Relaxed structures from a DFT study of cyclo[CH2CH2CH2CH2CH2] adsorbed on Si-terminated tetragonal MoSi2(112)

They can include metastable forms and reference structures, such as a clean host or a free molecule. Learned potentials proposed many of the starting structures, and made any amorphous part.

A slab (C5H10Mo24Si60), relaxed in rev-vdW-DF2 with the first 48 atoms held:
99
Lattice="12.8556 0 0 -3.222 9.6417 0 0 0 27.5" pbc="T T F"
Si 3.178 3.18 6
Si 9.606 3.18 6
Si -0.039 6.394 6
Si 6.389 6.394 6
Si 3.172 9.608 6
Si 9.6 9.608 6
Si 5.609 2.397 6.673
Si 12.036 2.397 6.673
Si 2.392 5.611 6.673
Si 8.82 5.611 6.673
Si -0.825 8.825 6.673
Si 5.603 8.825 6.673
Mo 1.581 1.583 7.321
Mo 8.009 1.583 7.321
Mo 4.793 4.797 7.321
Mo 11.22 4.797 7.321
Mo 1.576 8.011 7.321
Mo 8.004 8.011 7.321
Si 3.982 0.769 7.968
Si 10.41 0.769 7.968
Si 0.765 3.983 7.968
Si 7.193 3.983 7.968
Si 3.977 7.197 7.968
Si 10.404 7.197 7.968
Si 3.196 3.199 8.641
Si 9.624 3.199 8.641
Si -0.02 6.413 8.641
Si 6.407 6.413 8.641
Si 3.191 9.627 8.641
Si 9.619 9.627 8.641
Mo 5.597 2.385 9.289
Mo 12.024 2.385 9.289
Mo 2.38 5.599 9.289
Mo 8.808 5.599 9.289
Mo -0.836 8.813 9.289
Mo 5.591 8.813 9.289
Si 1.57 1.571 9.937
Si 7.997 1.571 9.937
Si 4.781 4.785 9.937
Si 11.209 4.785 9.937
Si 1.564 7.999 9.937
Si 7.992 7.999 9.937
Si 4 0.787 10.609
Si 10.428 0.787 10.609
Si 0.784 4.001 10.609
Si 7.212 4.001 10.609
Si 3.995 7.215 10.609
Si 10.423 7.215 10.609
Mo 3.189 3.189 11.262
Mo 9.616 3.189 11.262
Mo -0.028 6.403 11.261
Mo 6.399 6.403 11.262
Mo 3.183 9.617 11.262
Mo 9.612 9.617 11.264
Si 12.034 2.407 11.84
Si 8.82 5.616 11.848
Si 5.608 2.403 11.852
Si 2.394 5.617 11.851
Si -0.823 8.83 11.852
Si 5.602 8.831 11.852
Si 1.596 1.57 12.725
Si 8.019 1.572 12.732
Si 4.802 4.785 12.734
Si 11.231 4.786 12.735
Si 1.587 8 12.729
Si 8.012 7.999 12.727
Mo 4.024 0.808 13.169
Mo 10.452 0.808 13.165
Mo 0.81 4.023 13.164
Mo 7.236 4.022 13.167
Mo -2.408 7.236 13.166
Mo 4.018 7.236 13.169
Si 3.222 3.154 13.86
Si 9.652 3.155 13.861
Si 0.006 6.366 13.859
Si 6.431 6.368 13.86
Si 3.216 9.581 13.86
Si 9.641 9.572 13.864
Si -0.594 2.293 14.299
Si 5.819 2.307 14.331
Si 2.594 5.522 14.332
Si 9.017 5.529 14.321
Si -0.615 8.731 14.332
Si 5.812 8.738 14.331
H -1.363 4.991 16.122
H 9.693 2.864 16.782
H 11.869 2.082 16.866
H 0.565 3.879 17.158
C -1.296 5.067 17.224
H 9.353 5.184 17.352
H -0.969 6.091 17.462
C 10.165 3.159 17.736
C 11.647 2.695 17.761
C -0.353 3.982 17.759
C 10.21 4.695 17.845
H 9.565 2.699 18.534
H 11.871 2.054 18.626
H -0.045 4.234 18.787
H 10.192 5.004 18.905

A slab (C5H10Mo24Si60), relaxed in rev-vdW-DF2 with the first 48 atoms held:
99
Lattice="12.8556 0 0 -3.222 9.6417 0 0 0 27.5" pbc="T T F"
Si 3.178 3.18 6
Si 9.606 3.18 6
Si -0.039 6.394 6
Si 6.389 6.394 6
Si 3.172 9.608 6
Si 9.6 9.608 6
Si 5.609 2.397 6.673
Si 12.036 2.397 6.673
Si 2.392 5.611 6.673
Si 8.82 5.611 6.673
Si -0.825 8.825 6.673
Si 5.603 8.825 6.673
Mo 1.581 1.583 7.321
Mo 8.009 1.583 7.321
Mo 4.793 4.797 7.321
Mo 11.22 4.797 7.321
Mo 1.576 8.011 7.321
Mo 8.004 8.011 7.321
Si 3.982 0.769 7.968
Si 10.41 0.769 7.968
Si 0.765 3.983 7.968
Si 7.193 3.983 7.968
Si 3.977 7.197 7.968
Si 10.404 7.197 7.968
Si 3.196 3.199 8.641
Si 9.624 3.199 8.641
Si -0.02 6.413 8.641
Si 6.407 6.413 8.641
Si 3.191 9.627 8.641
Si 9.619 9.627 8.641
Mo 5.597 2.385 9.289
Mo 12.024 2.385 9.289
Mo 2.38 5.599 9.289
Mo 8.808 5.599 9.289
Mo -0.836 8.813 9.289
Mo 5.591 8.813 9.289
Si 1.57 1.571 9.937
Si 7.997 1.571 9.937
Si 4.781 4.785 9.937
Si 11.209 4.785 9.937
Si 1.564 7.999 9.937
Si 7.992 7.999 9.937
Si 4 0.787 10.609
Si 10.428 0.787 10.609
Si 0.784 4.001 10.609
Si 7.212 4.001 10.609
Si 3.995 7.215 10.609
Si 10.423 7.215 10.609
Mo 3.188 3.189 11.262
Mo 9.616 3.189 11.258
Mo -0.028 6.403 11.263
Mo 6.4 6.403 11.262
Mo 3.183 9.617 11.263
Mo 9.612 9.617 11.262
Si 5.609 2.403 11.85
Si 12.036 2.405 11.846
Si 5.603 8.832 11.85
Si 2.392 5.618 11.851
Si 8.821 5.617 11.851
Si -0.824 8.831 11.852
Si 1.593 1.571 12.728
Si 8.019 1.571 12.734
Si 4.802 4.785 12.729
Si 11.23 4.786 12.733
Si 1.587 8 12.732
Si 8.014 7.998 12.728
Mo 4.024 0.808 13.168
Mo 10.453 0.807 13.162
Mo 0.808 4.022 13.167
Mo 7.236 4.022 13.165
Mo -2.409 7.234 13.168
Mo 4.019 7.236 13.168
Si 3.22 3.153 13.86
Si 9.652 3.154 13.851
Si 0.005 6.366 13.861
Si 6.432 6.365 13.86
Si 3.218 9.583 13.862
Si 9.642 9.575 13.861
Si -0.604 2.298 14.318
Si 5.81 2.313 14.325
Si 2.6 5.521 14.329
Si 9.02 5.523 14.33
Si -0.616 8.733 14.33
Si 5.815 8.734 14.325
H 8.428 1.853 16.133
H 10.439 3.875 16.681
H 11.328 1.748 16.896
C 8.347 1.879 17.237
H 8.085 4.073 17.163
H 9.657 0.103 17.345
H 7.346 1.504 17.5
C 8.618 3.301 17.74
C 10.152 3.441 17.655
C 10.716 1.997 17.781
C 9.487 1.063 17.857
H 10.551 4.116 18.425
H 11.373 1.881 18.655
H 8.286 3.389 18.788
H 9.246 0.835 18.909

A slab (C5H10Mo24Si60), relaxed in rev-vdW-DF2 with the first 48 atoms held:
99
Lattice="12.8556 0 0 -3.222 9.6417 0 0 0 27.5" pbc="T T F"
Si 3.178 3.18 6
Si 9.606 3.18 6
Si -0.039 6.394 6
Si 6.389 6.394 6
Si 3.172 9.608 6
Si 9.6 9.608 6
Si 5.609 2.397 6.673
Si 12.036 2.397 6.673
Si 2.392 5.611 6.673
Si 8.82 5.611 6.673
Si -0.825 8.825 6.673
Si 5.603 8.825 6.673
Mo 1.581 1.583 7.321
Mo 8.009 1.583 7.321
Mo 4.793 4.797 7.321
Mo 11.22 4.797 7.321
Mo 1.576 8.011 7.321
Mo 8.004 8.011 7.321
Si 3.982 0.769 7.968
Si 10.41 0.769 7.968
Si 0.765 3.983 7.968
Si 7.193 3.983 7.968
Si 3.977 7.197 7.968
Si 10.404 7.197 7.968
Si 3.196 3.199 8.641
Si 9.624 3.199 8.641
Si -0.02 6.413 8.641
Si 6.407 6.413 8.641
Si 3.191 9.627 8.641
Si 9.619 9.627 8.641
Mo 5.597 2.385 9.289
Mo 12.024 2.385 9.289
Mo 2.38 5.599 9.289
Mo 8.808 5.599 9.289
Mo -0.836 8.813 9.289
Mo 5.591 8.813 9.289
Si 1.57 1.571 9.937
Si 7.997 1.571 9.937
Si 4.781 4.785 9.937
Si 11.209 4.785 9.937
Si 1.564 7.999 9.937
Si 7.992 7.999 9.937
Si 4 0.787 10.609
Si 10.428 0.787 10.609
Si 0.784 4.001 10.609
Si 7.212 4.001 10.609
Si 3.995 7.215 10.609
Si 10.423 7.215 10.609
Mo 3.188 3.189 11.262
Mo 9.617 3.189 11.263
Mo -0.028 6.403 11.263
Mo 6.401 6.403 11.262
Mo 3.183 9.617 11.259
Mo 9.611 9.617 11.263
Si 2.392 5.618 11.849
Si -0.824 8.831 11.849
Si 5.602 8.833 11.847
Si 5.61 2.402 11.852
Si 12.037 2.404 11.851
Si 8.82 5.616 11.852
Si 1.591 1.571 12.73
Si 8.019 1.571 12.733
Si 4.803 4.783 12.728
Si 11.232 4.786 12.731
Si 1.586 7.999 12.734
Si 8.016 7.997 12.728
Mo 4.025 0.809 13.165
Mo 10.453 0.809 13.167
Mo 0.808 4.022 13.168
Mo 7.236 4.02 13.168
Mo -2.409 7.236 13.168
Mo 4.02 7.235 13.164
Si 3.221 3.15 13.861
Si 9.65 3.152 13.861
Si 0.007 6.368 13.862
Si 6.431 6.36 13.86
Si 3.218 9.579 13.854
Si 9.643 9.581 13.86
Si -0.608 2.306 14.329
Si 5.816 2.303 14.333
Si 2.608 5.517 14.323
Si 9.033 5.517 14.33
Si -0.621 8.74 14.325
Si 5.827 8.722 14.317
H 1.963 8.288 16.18
H 7.543 0.254 16.743
H 4.777 7.623 16.852
H 5.277 0.864 17.272
H 2.847 6.302 17.337
C 1.9 8.299 17.285
H 0.85 8.111 17.558
C 3.973 9.482 17.706
C 4.257 7.955 17.768
C 2.441 9.63 17.819
C 2.876 7.269 17.866
H 7.724 0.398 18.492
H 4.908 7.686 18.612
H 5.368 0.107 18.875
H 2.62 7.07 18.92

A slab (C5H10Mo24Si60), relaxed in rev-vdW-DF2 with the first 48 atoms held:
99
Lattice="12.8556 0 0 -3.222 9.6417 0 0 0 27.5" pbc="T T F"
Si 3.178 3.18 6
Si 9.606 3.18 6
Si -0.039 6.394 6
Si 6.389 6.394 6
Si 3.172 9.608 6
Si 9.6 9.608 6
Si 5.609 2.397 6.673
Si 12.036 2.397 6.673
Si 2.392 5.611 6.673
Si 8.82 5.611 6.673
Si -0.825 8.825 6.673
Si 5.603 8.825 6.673
Mo 1.581 1.583 7.321
Mo 8.009 1.583 7.321
Mo 4.793 4.797 7.321
Mo 11.22 4.797 7.321
Mo 1.576 8.011 7.321
Mo 8.004 8.011 7.321
Si 3.982 0.769 7.968
Si 10.41 0.769 7.968
Si 0.765 3.983 7.968
Si 7.193 3.983 7.968
Si 3.977 7.197 7.968
Si 10.404 7.197 7.968
Si 3.196 3.199 8.641
Si 9.624 3.199 8.641
Si -0.02 6.413 8.641
Si 6.407 6.413 8.641
Si 3.191 9.627 8.641
Si 9.619 9.627 8.641
Mo 5.597 2.385 9.289
Mo 12.024 2.385 9.289
Mo 2.38 5.599 9.289
Mo 8.808 5.599 9.289
Mo -0.836 8.813 9.289
Mo 5.591 8.813 9.289
Si 1.57 1.571 9.937
Si 7.997 1.571 9.937
Si 4.781 4.785 9.937
Si 11.209 4.785 9.937
Si 1.564 7.999 9.937
Si 7.992 7.999 9.937
Si 4 0.787 10.609
Si 10.428 0.787 10.609
Si 0.784 4.001 10.609
Si 7.212 4.001 10.609
Si 3.995 7.215 10.609
Si 10.423 7.215 10.609
Mo 3.188 3.189 11.263
Mo 9.617 3.189 11.261
Mo -0.028 6.404 11.262
Mo 6.4 6.403 11.259
Mo 3.183 9.618 11.262
Mo 9.611 9.617 11.262
Si 2.392 5.617 11.848
Si 5.604 8.832 11.847
Si 5.609 2.404 11.851
Si 12.037 2.404 11.851
Si 8.82 5.617 11.85
Si -0.825 8.831 11.851
Si 1.592 1.572 12.732
Si 8.019 1.571 12.731
Si 4.803 4.786 12.733
Si 11.23 4.785 12.732
Si 1.585 8 12.73
Si 8.015 7.999 12.731
Mo 4.024 0.809 13.168
Mo 10.452 0.808 13.167
Mo 0.808 4.022 13.168
Mo 7.237 4.022 13.165
Mo -2.409 7.236 13.168
Mo 4.018 7.237 13.163
Si 3.223 3.156 13.861
Si 9.649 3.152 13.859
Si 0.003 6.369 13.86
Si 6.432 6.368 13.852
Si 3.215 9.58 13.861
Si 9.643 9.581 13.861
Si -0.611 2.307 14.329
Si 5.816 2.31 14.328
Si 2.592 5.529 14.323
Si 9.028 5.518 14.329
Si -0.621 8.739 14.33
Si 5.806 8.736 14.321
H 5.168 5.097 16.124
H 7.422 6.794 16.694
H 5.46 7.997 16.966
H 7.305 4.432 17.162
C 5.171 5 17.227
H 3.597 6.548 17.339
H 4.656 4.057 17.471
C 6.612 5.061 17.742
C 6.965 6.561 17.672
C 5.617 7.319 17.824
C 4.516 6.234 17.86
H 7.701 6.853 18.436
H 5.594 7.952 18.722
H 6.645 4.71 18.788
H 4.239 6.009 18.903

A slab (C5H10Mo24Si60), relaxed in rev-vdW-DF2 with the first 48 atoms held:
99
Lattice="12.8556 0 0 -3.222 9.6417 0 0 0 27.5" pbc="T T F"
Si 3.178 3.18 6
Si 9.606 3.18 6
Si -0.039 6.394 6
Si 6.389 6.394 6
Si 3.172 9.608 6
Si 9.6 9.608 6
Si 5.609 2.397 6.673
Si 12.036 2.397 6.673
Si 2.392 5.611 6.673
Si 8.82 5.611 6.673
Si -0.825 8.825 6.673
Si 5.603 8.825 6.673
Mo 1.581 1.583 7.321
Mo 8.009 1.583 7.321
Mo 4.793 4.797 7.321
Mo 11.22 4.797 7.321
Mo 1.576 8.011 7.321
Mo 8.004 8.011 7.321
Si 3.982 0.769 7.968
Si 10.41 0.769 7.968
Si 0.765 3.983 7.968
Si 7.193 3.983 7.968
Si 3.977 7.197 7.968
Si 10.404 7.197 7.968
Si 3.196 3.199 8.641
Si 9.624 3.199 8.641
Si -0.02 6.413 8.641
Si 6.407 6.413 8.641
Si 3.191 9.627 8.641
Si 9.619 9.627 8.641
Mo 5.597 2.385 9.289
Mo 12.024 2.385 9.289
Mo 2.38 5.599 9.289
Mo 8.808 5.599 9.289
Mo -0.836 8.813 9.289
Mo 5.591 8.813 9.289
Si 1.57 1.571 9.937
Si 7.997 1.571 9.937
Si 4.781 4.785 9.937
Si 11.209 4.785 9.937
Si 1.564 7.999 9.937
Si 7.992 7.999 9.937
Si 4 0.787 10.609
Si 10.428 0.787 10.609
Si 0.784 4.001 10.609
Si 7.212 4.001 10.609
Si 3.995 7.215 10.609
Si 10.423 7.215 10.609
Mo 3.188 3.189 11.258
Mo 9.616 3.189 11.262
Mo -0.028 6.404 11.262
Mo 6.4 6.403 11.263
Mo 3.184 9.617 11.262
Mo 9.611 9.617 11.263
Si 5.609 2.405 11.846
Si 2.393 5.617 11.85
Si 12.037 2.403 11.851
Si 8.82 5.618 11.851
Si -0.825 8.832 11.85
Si 5.604 8.831 11.851
Si 1.592 1.573 12.734
Si 8.02 1.571 12.73
Si 4.802 4.787 12.734
Si 11.23 4.786 12.73
Si 1.585 7.999 12.729
Si 8.014 8 12.732
Mo 4.025 0.808 13.163
Mo 10.452 0.809 13.168
Mo 0.808 4.024 13.165
Mo 7.236 4.022 13.167
Mo -2.409 7.237 13.168
Mo 4.019 7.235 13.168
Si 3.224 3.158 13.85
Si 9.648 3.154 13.86
Si 0.003 6.369 13.86
Si 6.432 6.367 13.861
Si 3.214 9.579 13.861
Si 9.645 9.584 13.862
Si -0.618 2.315 14.328
Si 5.817 2.305 14.319
Si 2.585 5.531 14.328
Si 9.027 5.522 14.329
Si -0.619 8.741 14.328
Si 5.812 8.734 14.33
H 2.134 2.006 16.159
H 3.979 4.203 16.705
H 5.029 2.155 16.913
H 1.613 4.199 17.17
C 2.053 2.035 17.263
H 3.505 0.373 17.382
H 1.087 1.579 17.53
C 3.723 3.745 17.677
C 4.404 2.353 17.803
C 2.205 3.478 17.756
C 3.258 1.321 17.887
H 4.061 4.449 18.451
H 5.077 2.293 18.67
H 1.861 3.547 18.802
H 3.038 1.082 18.941
